Relaxed structures from a DFT study of Cu at the coincidence interface of Ir(111) with O-terminated α-quartz SiO2(0001)

They can include metastable forms and reference structures, such as a clean host or a free molecule. Learned potentials proposed many of the starting structures, and made any amorphous part.

A periodic cell (CuIr77O48Si20), relaxed in r2SCAN with the first 25 atoms held:
146
Lattice="9.5154 2.3545 0 -6.7967 7.0634 0 0.8996 0.0481 23.8872" pbc="T T T"
Ir -0.681 1.996 0.01
Ir 1.991 2.03 0.013
Ir 4.711 2.02 0.024
Ir 7.373 2.006 0.012
Ir -2.09 4.313 0.049
Ir -0.788 6.667 0.036
Ir 4.712 6.738 0.035
Ir 0.621 4.396 0.058
Si 3.661 5.939 20.969
Si 1.976 1.242 21.064
Si 6.921 3.018 21.11
Si -1.114 5.531 21.125
O 3.867 4.544 21.793
O -5.101 6.904 21.824
O 6.925 4.425 21.892
O 2.847 6.952 21.947
O -1.066 4.178 21.991
O 1.692 2.418 22.22
O -1.355 6.789 22.16
O 6.952 1.861 22.285
Ir 4.201 4.455 23.779
Ir -5.232 6.776 23.821
Ir 6.935 4.45 23.862
Ir -2.529 6.747 23.866
Ir 2.864 6.812 23.873
Ir 3.337 1.254 2.139
Ir 4.688 3.609 2.121
Ir 7.424 3.611 2.12
Ir -4.816 5.969 2.138
Ir 0.629 5.967 2.129
Ir 1.992 8.319 2.121
Ir 0.629 1.236 2.195
Ir -0.732 3.594 2.205
Ir 2.001 3.607 2.189
Ir -2.105 5.93 2.214
Ir 6.041 5.941 2.175
Ir 3.327 5.957 2.155
Ir -0.735 8.306 2.231
Ir -2.102 2.807 4.365
Ir 0.62 2.8 4.414
Ir 3.341 2.802 4.374
Ir 6.058 2.804 4.399
Ir 8.779 2.806 4.368
Ir -3.457 5.172 4.393
Ir -0.739 5.167 4.395
Ir 1.991 5.155 4.403
Ir 4.695 5.153 4.387
Ir -4.822 7.508 4.376
Ir -2.094 7.52 4.411
Ir 0.628 7.516 4.382
Ir 3.343 7.503 4.406
Ir -0.738 2.023 6.622
Ir 1.988 2.024 6.623
Ir 4.698 2.027 6.623
Ir 7.412 2.031 6.631
Ir -2.097 4.364 6.629
Ir 0.622 4.379 6.616
Ir 3.344 4.378 6.616
Ir 6.054 4.376 6.602
Ir -6.178 6.73 6.602
Ir -3.447 6.727 6.625
Ir -0.728 6.735 6.605
Ir 1.975 6.725 6.614
Ir 4.702 6.728 6.615
Ir 0.611 1.245 8.784
Ir -0.764 3.587 8.826
Ir 4.702 3.571 8.83
Ir 7.413 3.576 8.842
Ir 0.628 5.943 8.846
Ir 6.09 5.924 8.836
Ir -4.823 5.953 8.767
Ir -2.105 5.957 8.85
Ir 1.959 8.267 8.848
Ir 3.347 1.245 8.887
Ir 1.968 3.585 8.882
Ir 3.345 5.904 8.874
Ir -0.748 8.284 8.861
Ir 8.805 2.748 10.926
Ir 1.915 0.504 10.971
Ir 0.563 2.842 10.984
Ir 3.335 2.814 11.015
Cu 6.106 2.785 11.019
Ir 4.778 5.139 10.967
Ir -3.48 5.247 10.968
Ir -0.784 5.185 10.96
Ir 2.009 5.16 11.016
Ir -2.101 7.537 11.044
Ir 0.63 7.503 11.034
Ir 3.385 7.493 10.963
Ir -2.087 2.847 11.269
O 0.324 0.25 12.69
O 4.875 7.599 12.711
O -0.601 2.71 12.805
O 5.952 5.206 12.787
O 3.349 2.823 12.958
O 1.975 5.156 12.956
O 0.692 7.488 13.006
O -2.106 7.613 13.005
Si -0.202 1.393 13.737
Si 1.024 6.133 13.833
Si 5.499 6.495 13.753
Si 4.318 1.885 13.854
O 5.6 2.751 14.32
O -0.311 5.315 14.261
O 8.133 3.158 14.639
O -2.842 4.856 14.584
O 1.029 1.828 14.655
O 4.39 5.902 14.733
O 3.565 1.424 15.209
O 1.844 6.492 15.181
Si 6.75 2.89 15.435
Si -1.449 5.107 15.382
Si 2.065 1.269 15.753
Si 3.209 5.917 15.824
O -5.022 6.786 16.115
O 6.774 1.556 16.339
O -1.223 3.773 16.274
O 6.532 4.161 16.421
O 2.99 4.419 16.377
O -1.43 6.368 16.401
O 3.598 6.88 17.048
O 1.867 2.139 17.091
Si 7.424 5.206 17.288
Si -0.647 7.478 17.3
Si 3.998 8.377 17.457
Si 2.433 3.55 17.625
O 0.607 6.846 18.113
O 2.746 9.164 18.083
O 6.412 6.069 18.195
O -1.057 2.109 18.259
O -1.73 8.094 18.337
O 1.221 4.327 18.357
O 3.647 3.25 18.637
O -4.354 5.968 18.575
Si 9.194 3.308 19.087
Si 1.222 5.751 19.13
Si -3.529 4.793 19.321
Si 4.449 2.082 19.403
O 2.754 5.952 19.615
O 0.987 1.537 19.826
O -2.22 5.475 19.964
O 8.227 2.735 20.231
O 5.645 2.81 20.18
O 3.482 1.353 20.481
O 0.326 5.749 20.458
O 5.12 6.474 20.5

A periodic cell (CuIr77O48Si20), relaxed in r2SCAN with the first 25 atoms held:
146
Lattice="9.5154 2.3545 0 -6.7967 7.0634 0 0.8996 0.0481 23.8872" pbc="T T T"
Ir -0.681 1.996 0.01
Ir 1.991 2.03 0.013
Ir 4.711 2.02 0.024
Ir 7.373 2.006 0.012
Ir -2.09 4.313 0.049
Ir -0.788 6.667 0.036
Ir 4.712 6.738 0.035
Ir 0.621 4.396 0.058
Si 3.661 5.939 20.969
Si 1.976 1.242 21.064
Si 6.921 3.018 21.11
Si -1.114 5.531 21.125
O 3.867 4.544 21.793
O -5.101 6.904 21.824
O 6.925 4.425 21.892
O 2.847 6.952 21.947
O -1.066 4.178 21.991
O 1.692 2.418 22.22
O -1.355 6.789 22.16
O 6.952 1.861 22.285
Ir 4.201 4.455 23.779
Ir -5.232 6.776 23.821
Ir 6.935 4.45 23.862
Ir -2.529 6.747 23.866
Ir 2.864 6.812 23.873
Ir 3.341 1.252 2.139
Ir 4.693 3.61 2.124
Ir 7.427 3.608 2.117
Ir -4.811 5.967 2.137
Ir 0.63 5.968 2.127
Ir 1.995 8.316 2.12
Ir 0.632 1.229 2.195
Ir -0.733 3.586 2.203
Ir 2.009 3.606 2.185
Ir -2.102 5.928 2.214
Ir 6.049 5.934 2.18
Ir 3.334 5.957 2.154
Ir -0.732 8.305 2.232
Ir -2.085 2.796 4.381
Ir 0.639 2.801 4.398
Ir 3.35 2.801 4.371
Ir 6.06 2.794 4.406
Ir 8.786 2.803 4.369
Ir -3.448 5.165 4.39
Ir -0.73 5.152 4.384
Ir 1.993 5.156 4.39
Ir 4.702 5.154 4.399
Ir -4.814 7.503 4.381
Ir -2.083 7.513 4.409
Ir 0.636 7.509 4.386
Ir 3.35 7.5 4.404
Ir -0.731 2.018 6.624
Ir 1.994 2.018 6.619
Ir 4.711 2.021 6.62
Ir 7.43 2.026 6.62
Ir -2.083 4.361 6.633
Ir 0.636 4.371 6.613
Ir 3.358 4.369 6.623
Ir 6.065 4.377 6.6
Ir -6.165 6.725 6.604
Ir -3.439 6.72 6.621
Ir -0.714 6.735 6.608
Ir 1.993 6.717 6.618
Ir 4.713 6.719 6.611
Ir 0.64 1.228 8.812
Ir 3.36 1.238 8.834
Ir -0.74 3.57 8.833
Ir 4.707 3.568 8.836
Ir 7.448 3.578 8.829
Ir 0.651 5.931 8.837
Ir 6.109 5.936 8.84
Ir -4.812 5.957 8.768
Ir -2.093 5.956 8.847
Ir 1.985 3.558 8.893
Ir 3.362 5.9 8.881
Ir -0.715 8.262 8.863
Ir 2.007 8.265 8.852
Ir 8.832 2.744 10.943
Ir -3.477 5.245 10.944
Cu 2.011 0.505 10.986
Ir 0.585 2.826 11.007
Ir 3.368 2.808 11.008
Ir 6.115 2.779 10.951
Ir 2.02 5.14 11.026
Ir 4.792 5.129 10.986
Ir -0.752 5.167 10.961
Ir -2.063 7.512 11.039
Ir 0.645 7.495 11.043
Ir 3.407 7.506 10.962
Ir -2.086 2.861 11.256
O 4.862 7.702 12.686
O 9.345 2.463 12.811
O -0.574 2.72 12.811
O 5.946 5.296 12.804
O 3.391 2.818 12.951
O 2.002 5.154 12.97
O 0.658 7.44 13.007
O -2.098 7.603 13.005
Si 5.484 6.6 13.743
Si -0.288 1.391 13.778
Si 1.027 6.105 13.849
Si 4.36 1.886 13.852
O 5.655 2.755 14.309
O -0.285 5.264 14.298
O 1.106 1.685 14.509
O -2.845 4.959 14.558
O 4.388 6.014 14.739
O 8.118 3.399 14.881
O 3.614 1.453 15.221
O 1.834 6.511 15.192
Si -1.46 5.115 15.391
Si 6.705 2.954 15.521
Si 2.093 1.264 15.706
Si 3.212 5.975 15.837
O -4.948 6.796 16.151
O -1.319 3.762 16.27
O 6.759 1.589 16.373
O 3.035 4.466 16.376
O -1.401 6.372 16.412
O 6.38 4.174 16.546
O 1.814 2.205 16.982
O 3.571 6.937 17.072
Si 7.339 5.233 17.326
Si -0.638 7.487 17.317
Si 3.987 8.43 17.48
Si 2.433 3.568 17.582
O 2.725 9.258 18.032
O 0.625 6.871 18.127
O 6.353 6.151 18.201
O -1.127 2.169 18.316
O 1.226 4.346 18.323
O -1.73 8.073 18.36
O 3.623 3.21 18.605
O -4.421 6.022 18.656
Si 9.171 3.357 19.089
Si 1.229 5.753 19.124
Si 4.445 2.08 19.402
Si -3.561 4.844 19.356
O 2.761 5.943 19.614
O 0.981 1.555 19.828
O -2.235 5.505 19.979
O 8.229 2.734 20.232
O 5.641 2.822 20.175
O 0.324 5.731 20.447
O 3.483 1.361 20.491
O 5.122 6.488 20.537

A periodic cell (CuIr77O48Si20), relaxed in r2SCAN with the first 25 atoms held:
146
Lattice="9.5154 2.3545 0 -6.7967 7.0634 0 0.8996 0.0481 23.8872" pbc="T T T"
Ir -0.681 1.996 0.01
Ir 1.991 2.03 0.013
Ir 4.711 2.02 0.024
Ir 7.373 2.006 0.012
Ir -2.09 4.313 0.049
Ir -0.788 6.667 0.036
Ir 4.712 6.738 0.035
Ir 0.621 4.396 0.058
Si 3.661 5.939 20.969
Si 1.976 1.242 21.064
Si 6.921 3.018 21.11
Si -1.114 5.531 21.125
O 3.867 4.544 21.793
O -5.101 6.904 21.824
O 6.925 4.425 21.892
O 2.847 6.952 21.947
O -1.066 4.178 21.991
O 1.692 2.418 22.22
O -1.355 6.789 22.16
O 6.952 1.861 22.285
Ir 4.201 4.455 23.779
Ir -5.232 6.776 23.821
Ir 6.935 4.45 23.862
Ir -2.529 6.747 23.866
Ir 2.864 6.812 23.873
Ir 3.343 1.252 2.139
Ir 4.697 3.608 2.124
Ir 7.433 3.607 2.119
Ir -4.811 5.97 2.135
Ir 0.633 5.969 2.127
Ir 1.996 8.318 2.122
Ir 0.64 1.229 2.201
Ir -0.726 3.587 2.203
Ir 2.015 3.608 2.187
Ir -2.1 5.933 2.213
Ir 6.051 5.941 2.174
Ir 3.336 5.958 2.156
Ir -0.73 8.304 2.23
Ir -2.087 2.806 4.37
Ir 0.64 2.808 4.397
Ir 3.356 2.802 4.376
Ir 6.073 2.804 4.393
Ir 8.795 2.809 4.376
Ir -3.448 5.166 4.399
Ir -0.727 5.156 4.38
Ir 1.998 5.16 4.395
Ir 4.71 5.152 4.387
Ir -4.807 7.514 4.389
Ir -2.068 7.512 4.422
Ir 0.643 7.515 4.383
Ir 3.358 7.501 4.401
Ir -0.72 2.02 6.629
Ir 2.001 2.023 6.623
Ir 4.716 2.026 6.618
Ir 7.435 2.031 6.622
Ir -2.073 4.372 6.633
Ir 0.645 4.383 6.617
Ir 3.362 4.376 6.628
Ir 6.074 4.379 6.597
Ir -6.158 6.726 6.606
Ir -3.439 6.732 6.609
Ir -0.712 6.747 6.613
Ir 2 6.723 6.623
Ir 4.717 6.726 6.62
Ir 0.638 1.242 8.799
Ir -0.727 3.591 8.831
Ir 4.705 3.58 8.837
Ir 7.455 3.581 8.827
Ir -4.777 5.947 8.769
Ir 0.661 5.936 8.826
Ir 6.127 5.937 8.826
Ir 3.374 1.228 8.859
Ir 1.99 3.584 8.865
Ir -2.045 5.936 8.878
Ir 3.376 5.904 8.878
Ir 2.023 8.238 8.855
Ir -0.704 8.27 8.866
Ir 1.973 0.488 10.949
Ir 8.838 2.744 10.95
Ir 0.593 2.785 10.962
Ir 3.362 2.82 10.997
Ir 6.117 2.79 10.958
Ir 4.845 5.122 10.976
Ir -3.423 5.224 10.968
Ir -0.678 5.201 10.998
Ir -2.061 7.546 11.034
Ir 3.455 7.514 10.974
Ir 0.662 7.556 11.038
Cu 2.177 5.217 11.076
Ir -2.065 2.854 11.295
O 0.864 4.889 12.476
O 4.888 7.621 12.707
O 9.778 2.581 12.751
O -0.663 2.668 12.823
O 5.991 5.24 12.829
O 3.216 2.831 12.96
O 0.667 7.423 13.019
O -2.165 7.623 12.991
Si 0.602 5.956 13.706
Si -0.316 1.358 13.773
Si 4.168 1.86 13.845
Si 5.38 6.47 13.77
O -0.789 5.417 14.302
O 5.419 2.738 14.378
O 4.154 5.758 14.502
O 7.972 3.111 14.607
O 0.842 1.823 14.778
O -3.188 4.794 14.88
O 1.622 5.934 14.945
O 3.393 1.288 15.142
Si 6.621 2.81 15.439
Si -1.73 5.072 15.546
Si 3.039 5.681 15.651
Si 1.928 1.191 15.789
O -5.228 6.72 16.119
O -1.363 3.708 16.341
O 3.022 4.221 16.326
O -0.11 8.483 16.263
O 6.436 4.044 16.484
O -1.603 6.286 16.603
O 3.326 6.764 16.802
O 1.897 2.02 17.167
Si 7.477 4.968 17.328
Si -0.71 7.426 17.338
Si 3.984 8.112 17.381
Si 2.429 3.468 17.63
O -0.858 1.698 17.918
O 0.58 6.819 18.109
O -4.168 5.461 18.189
O 1.224 4.313 18.3
O -1.718 8.135 18.376
O 2.956 8.81 18.397
O 6.7 5.637 18.572
O 3.619 3.257 18.688
Si 9.279 3.123 19.071
Si 1.225 5.722 19.11
Si -3.421 4.583 19.32
Si 4.44 2.098 19.438
O 2.755 5.926 19.606
O 0.976 1.519 19.831
O -2.235 5.471 19.963
O 8.19 2.749 20.183
O 5.614 2.83 20.228
O 0.325 5.713 20.44
O 3.48 1.33 20.489
O 5.109 6.497 20.511

A slab (CuIr78O48Si20), relaxed in r2SCAN with the first 25 atoms held:
147
Lattice="9.5154 2.3545 0 -6.7967 7.0634 0 0 0 35.48" pbc="T T F"
Si 3.661 5.939 15.06
Si 1.976 1.242 15.155
Si 6.921 3.018 15.202
Si -1.114 5.531 15.216
O 3.867 4.544 15.885
O -5.101 6.904 15.916
O 6.925 4.425 15.984
O 2.847 6.952 16.038
O -1.066 4.178 16.082
O 1.692 2.418 16.311
O -1.355 6.789 16.251
O 6.952 1.861 16.377
Ir 4.201 4.455 17.87
Ir -5.232 6.776 17.913
Ir 0.219 2.044 17.989
Ir 2.89 2.078 17.992
Ir 5.61 2.068 18.002
Ir 8.272 2.054 17.991
Ir -3.903 4.432 18.013
Ir -1.19 4.361 18.028
Ir 1.52 4.444 18.036
Ir 6.935 4.45 17.953
Ir -2.529 6.747 17.958
Ir 0.112 6.715 18.015
Ir 2.864 6.812 17.964
O 4.264 2.044 6.641
O -3.254 4.392 6.587
O 1.209 5.392 6.705
O -3.908 5.809 6.73
O 9.231 2.337 6.826
Cu 1.741 3.646 6.871
O 0.386 2.484 7.082
O 3.428 3.038 7.141
O -0.518 7.46 7.607
Si 0.164 1.073 7.882
Si 0.524 6.202 7.91
Si 5.234 1.578 7.981
Si -3.939 4.799 8.015
O 6.047 2.891 8.459
O 4.249 6.413 8.483
O 1.596 0.735 8.618
O -0.405 5.088 8.645
O 1.673 6.678 8.996
O -0.949 1.109 9.118
O 4.153 1.184 9.122
O -2.994 5.137 9.263
Si 2.646 1.246 9.711
Si 7.109 3.063 9.675
Si 3.126 6.446 9.667
Si -1.463 5.181 9.829
O 2.254 2.714 10.285
O 3.227 5.083 10.533
O 0.215 8.764 10.558
O 6.598 4.238 10.679
O -1.201 6.504 10.689
O 3.543 7.643 10.658
O -1.256 3.908 10.777
O -4.251 7.3 10.97
Si 2.651 3.832 11.381
Si -0.407 7.629 11.512
Si -2.232 2.978 11.639
Si -5.433 6.431 11.635
O 0.056 0.246 12.011
O 1.358 4.355 12.235
O -3.386 3.857 12.342
O 0.857 6.962 12.279
O 3.718 3.213 12.444
O -1.496 8.178 12.571
O -1.33 2.344 12.811
O -4.762 5.932 13.024
Si 1.293 5.689 13.162
Si -0.409 1.121 13.272
Si 4.469 2.182 13.441
Si -3.667 4.875 13.56
O 2.818 5.863 13.695
O 0.909 1.638 14.023
O -2.302 5.54 14.112
O 8.21 2.63 14.319
O 5.581 2.955 14.322
O 0.295 5.614 14.431
O 3.437 1.448 14.475
O 5.163 6.467 14.801
Ir -1.189 1.298 20.098
Ir 4.238 1.304 20.118
Ir 5.588 3.658 20.107
Ir -3.915 6.014 20.117
Ir 1.524 6.015 20.111
Ir 4.23 6.008 20.133
Ir 2.892 8.371 20.096
Ir 1.532 1.28 20.175
Ir -2.567 3.63 20.154
Ir 0.165 3.637 20.182
Ir 2.902 3.655 20.163
Ir -1.208 5.981 20.19
Ir 0.158 8.353 20.214
Ir 0.162 0.497 22.354
Ir -1.203 2.848 22.352
Ir 1.527 2.85 22.383
Ir 6.959 2.848 22.384
Ir 4.24 2.85 22.356
Ir -2.562 5.213 22.374
Ir 0.159 5.202 22.366
Ir 2.888 5.209 22.366
Ir 5.595 5.201 22.375
Ir -3.921 7.552 22.361
Ir -1.193 7.562 22.395
Ir 1.525 7.557 22.358
Ir 4.239 7.553 22.382
Ir 0.164 2.066 24.598
Ir 2.882 2.067 24.604
Ir 5.599 2.068 24.607
Ir 8.318 2.071 24.6
Ir -3.919 4.419 24.602
Ir -1.199 4.418 24.601
Ir 1.521 4.42 24.598
Ir 4.24 4.419 24.601
Ir 6.959 4.42 24.597
Ir -5.276 6.774 24.594
Ir -2.56 6.774 24.602
Ir 0.164 6.776 24.6
Ir 2.881 6.775 24.595
Ir -1.199 1.285 26.803
Ir 1.522 1.282 26.811
Ir 4.241 1.281 26.801
Ir -2.559 3.641 26.805
Ir 0.162 3.636 26.804
Ir 2.88 3.637 26.813
Ir 5.597 3.638 26.807
Ir -3.92 5.99 26.812
Ir -1.194 5.992 26.807
Ir 1.523 5.995 26.795
Ir 4.238 5.991 26.822
Ir 0.163 8.347 26.823
Ir 2.88 8.349 26.8
Ir 0.162 0.5 28.976
Ir -1.197 2.849 28.975
Ir 1.521 2.857 28.983
Ir 4.242 2.851 28.975
Ir 6.957 2.858 28.981
Ir -2.555 5.214 28.978
Ir 0.164 5.204 28.975
Ir 2.876 5.206 28.98
Ir 5.607 5.208 28.98
Ir -3.914 7.562 28.978
Ir -1.198 7.557 28.979
Ir 1.526 7.562 28.977
Ir 4.236 7.56 28.982

A slab (CuIr78O48Si20), relaxed in r2SCAN with the first 25 atoms held:
147
Lattice="9.5154 2.3545 0 -6.7967 7.0634 0 0 0 35.48" pbc="T T F"
Si 3.661 5.939 15.06
Si 1.976 1.242 15.155
Si 6.921 3.018 15.202
Si -1.114 5.531 15.216
O 3.867 4.544 15.885
O -5.101 6.904 15.916
O 6.925 4.425 15.984
O 2.847 6.952 16.038
O -1.066 4.178 16.082
O 1.692 2.418 16.311
O -1.355 6.789 16.251
O 6.952 1.861 16.377
Ir 4.201 4.455 17.87
Ir -5.232 6.776 17.913
Ir 0.219 2.044 17.989
Ir 2.89 2.078 17.992
Ir 5.61 2.068 18.002
Ir 8.272 2.054 17.991
Ir -3.903 4.432 18.013
Ir -1.19 4.361 18.028
Ir 1.52 4.444 18.036
Ir 6.935 4.45 17.953
Ir -2.529 6.747 17.958
Ir 0.112 6.715 18.015
Ir 2.864 6.812 17.964
O 4.662 1.77 6.417
O -3.735 4.549 6.357
O 3.755 2.724 6.471
Cu 0.142 3.86 6.453
O 0.869 5.477 6.574
O 9.01 2.238 6.816
O -4.386 5.899 6.859
O -0.665 2.436 7.053
Si -0.225 1.069 7.82
O -0.495 7.391 7.894
Si 5.208 1.493 8.025
Si -3.888 4.798 7.96
Si 0.656 6.221 7.97
O 1.333 1.266 8.3
O 5.883 2.858 8.553
O 2.017 6.697 8.729
O -2.575 5.136 8.782
O 4.607 6.301 8.831
O 3.905 1.158 8.911
O 0.058 5.094 8.997
O 8.433 3.251 9.226
Si 2.388 1.204 9.497
Si 3.232 6.253 9.696
Si 6.96 2.926 9.77
Si -1.322 5.08 9.799
O 3.12 4.783 10.35
O -4.63 6.9 10.341
O 2.146 2.407 10.549
O 0.048 8.569 10.536
O -1.356 3.708 10.609
O 6.506 4.052 10.844
O -1.392 6.339 10.801
O 3.362 7.265 10.945
Si 2.584 3.689 11.412
Si -5.527 6.266 11.524
Si -2.253 2.876 11.637
Si -0.552 7.488 11.56
O 0.045 0.146 12.004
O -3.35 3.82 12.335
O 1.331 4.312 12.255
O 0.742 6.876 12.304
O 3.702 3.224 12.499
O -1.61 8.115 12.594
O -1.261 2.322 12.774
O -4.582 6.033 12.829
Si -0.383 1.07 13.25
Si 1.279 5.644 13.184
Si 4.451 2.178 13.472
Si -3.638 4.901 13.496
O 2.802 5.854 13.697
O 0.947 1.591 13.977
O -2.275 5.534 14.09
O 8.22 2.633 14.324
O 5.606 2.946 14.293
O 3.454 1.462 14.539
O 0.319 5.581 14.48
O 5.12 6.539 14.724
Ir -1.188 1.298 20.098
Ir 4.238 1.304 20.118
Ir 5.588 3.658 20.107
Ir -3.914 6.014 20.117
Ir 1.525 6.015 20.11
Ir 4.23 6.008 20.133
Ir 2.892 8.371 20.096
Ir 1.532 1.28 20.175
Ir -2.566 3.63 20.154
Ir 0.166 3.638 20.182
Ir 2.902 3.655 20.164
Ir -1.207 5.981 20.19
Ir 0.158 8.353 20.214
Ir 0.164 0.497 22.354
Ir -1.202 2.848 22.352
Ir 1.528 2.85 22.383
Ir 6.96 2.848 22.384
Ir 4.241 2.85 22.356
Ir -2.561 5.212 22.374
Ir 0.16 5.202 22.366
Ir 2.889 5.209 22.366
Ir 5.596 5.201 22.375
Ir -3.919 7.552 22.361
Ir -1.192 7.562 22.395
Ir 1.526 7.557 22.358
Ir 4.24 7.553 22.382
Ir 0.165 2.066 24.597
Ir 2.884 2.067 24.604
Ir 5.6 2.068 24.607
Ir 8.319 2.071 24.6
Ir -3.917 4.419 24.602
Ir -1.198 4.418 24.601
Ir 1.523 4.42 24.598
Ir 4.242 4.419 24.601
Ir 6.96 4.42 24.597
Ir -5.275 6.774 24.594
Ir -2.558 6.774 24.602
Ir 0.166 6.776 24.6
Ir 2.883 6.775 24.595
Ir -1.197 1.285 26.803
Ir 1.524 1.282 26.811
Ir 4.242 1.28 26.801
Ir -2.558 3.641 26.805
Ir 0.164 3.636 26.804
Ir 2.881 3.637 26.813
Ir 5.599 3.638 26.807
Ir -3.918 5.99 26.812
Ir -1.193 5.992 26.807
Ir 1.525 5.995 26.795
Ir 4.239 5.991 26.822
Ir 0.165 8.347 26.823
Ir 2.882 8.349 26.8
Ir 0.164 0.5 28.976
Ir -1.195 2.849 28.975
Ir 1.523 2.857 28.983
Ir 4.244 2.85 28.976
Ir 6.959 2.858 28.981
Ir -2.553 5.214 28.978
Ir 0.166 5.204 28.975
Ir 2.878 5.206 28.98
Ir 5.609 5.207 28.98
Ir -3.912 7.562 28.978
Ir -1.197 7.557 28.98
Ir 1.528 7.562 28.978
Ir 4.238 7.56 28.982

A slab (Ir78O48Si20), relaxed in r2SCAN with the first 25 atoms held:
146
Lattice="9.5154 2.3545 0 -6.7967 7.0634 0 0 0 35.48" pbc="T T F"
Si 3.661 5.939 15.06
Si 1.976 1.242 15.155
Si 6.921 3.018 15.202
Si -1.114 5.531 15.216
O 3.867 4.544 15.885
O -5.101 6.904 15.916
O 6.925 4.425 15.984
O 2.847 6.952 16.038
O -1.066 4.178 16.082
O 1.692 2.418 16.311
O -1.355 6.789 16.251
O 6.952 1.861 16.377
Ir 4.201 4.455 17.87
Ir -5.232 6.776 17.913
Ir 0.219 2.044 17.989
Ir 2.89 2.078 17.992
Ir 5.61 2.068 18.002
Ir 8.272 2.054 17.991
Ir -3.903 4.432 18.013
Ir -1.19 4.361 18.028
Ir 1.52 4.444 18.036
Ir 6.935 4.45 17.953
Ir -2.529 6.747 17.958
Ir 0.112 6.715 18.015
Ir 2.864 6.812 17.964
O 4.579 1.857 6.421
O -4.09 4.988 6.426
O -0.926 1.27 6.499
O 3.679 2.809 6.46
O 1.243 6.12 6.518
O -1.128 2.67 7.223
O -4.702 6.204 7.223
Si 0.586 6.314 7.924
Si -0.373 1.464 8.017
Si 5.082 1.547 8.036
O -0.627 7.457 7.952
Si -4.154 4.903 8.052
O 1.179 1.534 8.364
O 5.754 2.901 8.607
O -0.183 5.022 8.591
O 4.329 6.28 8.767
O 3.759 1.215 8.896
O -2.82 5.043 8.898
O 1.712 6.682 9.087
O 8.353 3.088 9.213
Si 2.272 1.241 9.522
Si -1.387 5.032 9.638
Si 6.848 2.917 9.801
Si 3.074 6.206 9.793
O -4.816 6.865 10.21
O 3.045 4.708 10.399
O -1.27 3.667 10.49
O -0.052 8.601 10.602
O 2.072 2.325 10.694
O -1.338 6.28 10.672
O 6.51 4.109 10.828
O 3.383 7.173 11.054
Si 2.547 3.638 11.496
Si -5.558 6.236 11.514
Si -0.596 7.42 11.536
Si -2.185 2.919 11.58
O 0.021 0.113 12.013
O -3.252 3.9 12.266
O 1.305 4.265 12.341
O 0.704 6.829 12.285
O 3.711 3.185 12.53
O -1.685 8.001 12.578
O -1.211 2.341 12.72
O -4.527 6.082 12.764
Si -0.371 1.08 13.239
Si 1.266 5.638 13.206
Si 4.457 2.109 13.473
Si -3.619 4.926 13.453
O 2.788 5.856 13.703
O 0.974 1.587 13.952
O -2.273 5.542 14.094
O 8.235 2.675 14.332
O 5.635 2.876 14.261
O 0.325 5.608 14.51
O 3.467 1.435 14.569
O 5.106 6.534 14.643
Ir -1.188 1.297 20.098
Ir 4.238 1.304 20.117
Ir 5.588 3.657 20.107
Ir -3.914 6.014 20.118
Ir 1.525 6.014 20.11
Ir 4.231 6.008 20.133
Ir 2.893 8.371 20.096
Ir 1.532 1.28 20.175
Ir -2.566 3.629 20.154
Ir 0.166 3.637 20.182
Ir 2.902 3.655 20.164
Ir -1.207 5.981 20.19
Ir 0.158 8.353 20.214
Ir 0.164 0.496 22.354
Ir -1.202 2.847 22.352
Ir 1.529 2.849 22.383
Ir 4.241 2.849 22.355
Ir 6.96 2.848 22.384
Ir -2.561 5.212 22.374
Ir 0.16 5.202 22.366
Ir 2.889 5.208 22.366
Ir 5.596 5.2 22.375
Ir -3.919 7.551 22.361
Ir -1.192 7.562 22.394
Ir 1.526 7.556 22.358
Ir 4.24 7.552 22.382
Ir 0.165 2.064 24.597
Ir 2.884 2.066 24.604
Ir 5.6 2.066 24.607
Ir 8.32 2.07 24.6
Ir -3.917 4.418 24.602
Ir -1.198 4.417 24.601
Ir 1.523 4.418 24.598
Ir 4.242 4.418 24.601
Ir 6.961 4.419 24.597
Ir -5.275 6.772 24.594
Ir -2.558 6.773 24.601
Ir 0.166 6.774 24.6
Ir 2.883 6.774 24.595
Ir -1.197 1.283 26.803
Ir 1.524 1.281 26.811
Ir 4.242 1.279 26.801
Ir -2.557 3.639 26.805
Ir 0.164 3.635 26.804
Ir 2.882 3.636 26.813
Ir 5.599 3.637 26.806
Ir -3.918 5.989 26.812
Ir -1.193 5.99 26.807
Ir 1.525 5.993 26.795
Ir 4.24 5.989 26.821
Ir 0.165 8.345 26.823
Ir 2.882 8.347 26.8
Ir 0.164 0.498 28.976
Ir -1.195 2.847 28.975
Ir 4.244 2.849 28.975
Ir 1.524 2.856 28.983
Ir 6.959 2.856 28.981
Ir -2.553 5.212 28.978
Ir 0.166 5.202 28.975
Ir 2.878 5.205 28.98
Ir 5.609 5.206 28.98
Ir -3.912 7.561 28.978
Ir -1.196 7.556 28.98
Ir 1.529 7.561 28.977
Ir 4.239 7.558 28.982
